Relaxed structures from a DFT study of these cases:
- a parallel bilayer of MoSe2 in AbA BcB stacking; sites lettered from the bottom, anions in capitals
- a parallel bilayer of MoSe2 midway between AbA BcB and AbA CaC stacking; sites lettered from the bottom, anions in capitals
- a parallel bilayer of MoSe2 in AbA AbA stacking; sites lettered from the bottom, anions in capitals
- a parallel bilayer of MoSe2 sliding from AbA BcB to AbA CaC stacking; sites lettered from the bottom, anions in capitals
- a parallel bilayer of MoSe2 with its upper layer shifted 1/6 of the cell's long diagonal from AbA AbA stacking; sites lettered from the bottom, anions in capitals
- a parallel bilayer of MoSe2 with its upper layer shifted 5/12 of the cell's long diagonal from AbA AbA stacking; sites lettered from the bottom, anions in capitals

They can include metastable forms, forms that only their symmetry keeps from distorting, and reference structures, such as a clean host or a free molecule. Many lattices were held, and may come from another functional.

A free-standing sheet (2 Mo and 4 Se atoms), relaxed in r2SCAN+rVV10:
6
Lattice="2.8598 -1.6511 0 2.8598 1.6511 0 0 0 24" pbc="T T F"
Se 0 0 6.741
Mo 1.907 0 8.401
Se 0 0 10.063
Se 0 0 13.937
Mo 1.907 0 15.599
Se 0 0 17.259

A free-standing sheet (2 Mo and 4 Se atoms), relaxed in r2SCAN+rVV10 with the layers' lateral shift held:
6
Lattice="2.8598 -1.6511 0 2.8598 1.6511 0 0 0 24" pbc="T T F"
Se 0.003 0 6.872
Mo 1.907 0 8.533
Se 5.716 0 10.195
Se 0.956 0 13.805
Mo 2.859 0 15.467
Se 0.951 0 17.128

A free-standing sheet (2 Mo and 4 Se atoms), relaxed in r2SCAN+rVV10 with the layers' lateral shift held:
6
Lattice="2.8598 -1.6511 0 2.8598 1.6511 0 0 0 24" pbc="T T F"
Se 5.718 0 7.02
Mo 1.906 0 8.68
Se 0.001 0 10.342
Se 2.382 0 13.658
Mo 4.29 0 15.32
Se 2.384 0 16.98

A free-standing sheet (2 Mo and 4 Se atoms), relaxed in rev-vdW-DF2:
6
Lattice="2.8525 -1.6469 0 2.8525 1.6469 0 0 0 24" pbc="T T F"
Se 0 0 6.746
Mo 1.902 0 8.424
Se 0 0 10.105
Se 0 0 13.895
Mo 1.902 0 15.576
Se 0 0 17.254

A free-standing sheet (2 Mo and 4 Se atoms), relaxed in rev-vdW-DF2 with the layers' lateral shift held:
6
Lattice="2.8525 -1.6469 0 2.8525 1.6469 0 0 0 24" pbc="T T F"
Se 0.003 0 6.873
Mo 1.902 0 8.551
Se 5.702 0 10.232
Se 0.954 0 13.768
Mo 2.852 0 15.448
Se 0.948 0 17.127

A free-standing sheet (2 Mo and 4 Se atoms), relaxed in rev-vdW-DF2 with the layers' lateral shift held:
6
Lattice="2.8525 -1.6469 0 2.8525 1.6469 0 0 0 24" pbc="T T F"
Se 5.703 0 7.03
Mo 1.902 0 8.708
Se 0.002 0 10.389
Se 2.376 0 13.612
Mo 4.279 0 15.292
Se 2.378 0 16.97

A free-standing sheet (2 Mo and 4 Se atoms), relaxed in optB86b-vdW:
6
Lattice="2.8502 -1.6456 0 2.8502 1.6456 0 0 0 24" pbc="T T F"
Se 0 0 6.743
Mo 1.9 0 8.422
Se 0 0 10.103
Se 0 0 13.897
Mo 1.9 0 15.578
Se 0 0 17.257

A free-standing sheet (2 Mo and 4 Se atoms), relaxed in optB86b-vdW with the layers' lateral shift held:
6
Lattice="2.8502 -1.6456 0 2.8502 1.6456 0 0 0 24" pbc="T T F"
Se 0.003 0 6.868
Mo 1.9 0 8.546
Se 5.697 0 10.227
Se 0.953 0 13.773
Mo 2.85 0 15.453
Se 0.947 0 17.132

A free-standing sheet (2 Mo and 4 Se atoms), relaxed in optB86b-vdW:
6
Lattice="2.8502 -1.6456 0 2.8502 1.6456 0 0 0 24" pbc="T T F"
Se 0 0 7.056
Mo 1.9 0 8.734
Se 0 0 10.415
Se 1.9 0 13.585
Mo 3.8 0 15.265
Se 1.9 0 16.944

A free-standing sheet (2 Mo and 4 Se atoms), relaxed in optB86b-vdW with the layers' lateral shift held:
6
Lattice="2.8502 -1.6456 0 2.8502 1.6456 0 0 0 24" pbc="T T F"
Se 5.699 0 7.023
Mo 1.9 0 8.702
Se 0.002 0 10.383
Se 2.374 0 13.617
Mo 4.275 0 15.298
Se 2.376 0 16.977

A free-standing sheet (2 Mo and 4 Se atoms), relaxed in optB86b-vdW with the layers' lateral shift held:
6
Lattice="2.8502 -1.6456 0 2.8502 1.6456 0 0 0 24" pbc="T T F"
Se 0 0 6.995
Mo 1.9 0 8.674
Se 0 0 10.355
Se 2.851 0 13.645
Mo 4.75 0 15.326
Se 2.85 0 17.005

A free-standing sheet (2 Mo and 4 Se atoms), relaxed in LDA:
6
Lattice="2.8095 -1.6221 0 2.8095 1.6221 0 0 0 24" pbc="T T F"
Se 0 0 6.773
Mo 1.873 0 8.435
Se 0 0 10.098
Se 0 0 13.902
Mo 1.873 0 15.565
Se 0 0 17.227

A free-standing sheet (2 Mo and 4 Se atoms), relaxed in LDA with the layers' lateral shift held:
6
Lattice="2.8095 -1.6221 0 2.8095 1.6221 0 0 0 24" pbc="T T F"
Se 0.003 0 6.92
Mo 1.873 0 8.582
Se 5.616 0 10.246
Se 0.939 0 13.754
Mo 2.809 0 15.418
Se 0.934 0 17.08

A free-standing sheet (2 Mo and 4 Se atoms), relaxed in LDA with the layers' lateral shift held:
6
Lattice="2.8095 -1.6221 0 2.8095 1.6221 0 0 0 24" pbc="T T F"
Se 5.617 0 7.114
Mo 1.873 0 8.775
Se 0.002 0 10.44
Se 2.34 0 13.561
Mo 4.214 0 15.224
Se 2.342 0 16.886

A free-standing sheet (2 Mo and 4 Se atoms), relaxed in r2SCAN+rVV10 with the layers' lateral shift held:
6
Lattice="2.8598 -1.6511 0 2.8598 1.6511 0 0 0 24" pbc="T T F"
Se 2.86 1.648 6.945
Mo 1.907 0 8.606
Se 2.86 -1.647 10.267
Se 2.86 0.409 13.733
Mo 4.766 0.413 15.394
Se 2.86 0.416 17.055
